Relaxed crystal structures

TlGaSe2 (I4/mcm), relaxed in r2SCAN+rVV10:
{"group": "I4/mcm", "cell": {"a": 8.025, "c": 6.42}, "sites": [["Tl", "4a", 0, 0, 0.25], ["Ga", "4b", 0, 0.5, 0.25], ["Se", "8h", 0.1613, 0.6613, 0]]}

Cs4Ga2Se5 (P-1), relaxed in r2SCAN+rVV10:
{"group": "P-1", "cell": {"a": 7.726, "b": 9.436, "c": 11.179, "alpha": 75.84, "beta": 87.34, "gamma": 80.62}, "sites": [["Cs", "2i", 0.0375, 0.1155, 0.2459], ["Cs", "2i", 0.2127, 0.5763, 0.3683], ["Cs", "2i", 0.4194, 0.8249, 0.5885], ["Cs", "2i", 0.4176, 0.7918, 0.9981], ["Ga", "2i", 0.0947, 0.4127, 0.9015], ["Ga", "2i", 0.2723, 0.2186, 0.7088], ["Se", "2i", 0.092, 0.1602, 0.9003], ["Se", "2i", 0.1382, 0.1922, 0.5315], ["Se", "2i", 0.2034, 0.4543, 0.0885], ["Se", "2i", 0.2687, 0.4837, 0.7191], ["Se", "2i", 0.4422, 0.9166, 0.2623]]}

Ga2TeSe2 (I41md), relaxed in r2SCAN+rVV10:
{"group": "I4_1md", "cell": {"a": 7.279, "c": 10.672}, "sites": [["Ga", "8b", 0, 0.2252, 0], ["Te", "4a", 0, 0, 0.5994], ["Se", "8b", 0, 0.2497, 0.2256]]}

Cd2Ga2Se5 (P21), relaxed in r2SCAN+rVV10:
{"group": "P2_1", "cell": {"a": 7.041, "b": 6.571, "c": 10.598, "beta": 109.12}, "sites": [["Cd", "2a", 0.0663, 0, 0.3251], ["Cd", "2a", 0.1582, 0.5181, 0.1237], ["Ga", "2a", 0.3491, 0.517, 0.5086], ["Ga", "2a", 0.4731, 0.0088, 0.1006], ["Se", "2a", 0.05, 0.6015, 0.3308], ["Se", "2a", 0.1423, 0.1111, 0.1016], ["Se", "2a", 0.2927, 0.6629, 0.7048], ["Se", "2a", 0.358, 0.1476, 0.5319], ["Se", "2a", 0.5073, 0.6414, 0.107]]}

Ba5Ga4Se10 (Fmm2), relaxed in r2SCAN+rVV10:
{"group": "Fmm2", "cell": {"a": 12.485, "b": 14.039, "c": 12.271}, "sites": [["Ba", "4a", 0, 0, 0], ["Ba", "8b", 0.25, 0.25, 0.099], ["Ba", "8d", 0.1443, 0, 0.3519], ["Ga", "8c", 0, 0.2509, 0.3438], ["Ga", "8d", 0.098, 0, 0.716], ["Se", "8c", 0, 0.1472, 0.1922], ["Se", "8c", 0, 0.1534, 0.4996], ["Se", "8d", 0.2465, 0, 0.5972], ["Se", "16e", 0.1524, 0.1416, 0.8372]]}

BaGa2GeSe6 (P1), relaxed in r2SCAN+rVV10:
{"group": "P1", "cell": {"a": 6.482, "b": 6.543, "c": 6.621, "alpha": 99.33, "beta": 102.23, "gamma": 99.08}, "sites": [["Ba", "1a", 0, 0, 0], ["Ga", "1a", 0.5412, 0.394, 0.8313], ["Ga", "1a", 0.806, 0.5329, 0.4162], ["Ge", "1a", 0.389, 0.8206, 0.5576], ["Se", "1a", 0.1259, 0.5893, 0.2783], ["Se", "1a", 0.2496, 0.1347, 0.5843], ["Se", "1a", 0.4455, 0.7372, 0.8956], ["Se", "1a", 0.5755, 0.2554, 0.1467], ["Se", "1a", 0.7219, 0.881, 0.4672], ["Se", "1a", 0.8866, 0.4474, 0.7573]]}

BaGa2SiSe6 (P1), relaxed in r2SCAN+rVV10:
{"group": "P1", "cell": {"a": 6.411, "b": 6.518, "c": 6.644, "alpha": 98.99, "beta": 103.7, "gamma": 98.1}, "sites": [["Ba", "1a", 0, 0, 0], ["Ga", "1a", 0.5352, 0.395, 0.8318], ["Ga", "1a", 0.7988, 0.5354, 0.423], ["Si", "1a", 0.3809, 0.8255, 0.5637], ["Se", "1a", 0.1252, 0.5983, 0.2958], ["Se", "1a", 0.244, 0.131, 0.5821], ["Se", "1a", 0.4367, 0.7412, 0.8892], ["Se", "1a", 0.5724, 0.2576, 0.1487], ["Se", "1a", 0.6999, 0.8804, 0.4719], ["Se", "1a", 0.8844, 0.4487, 0.7651]]}
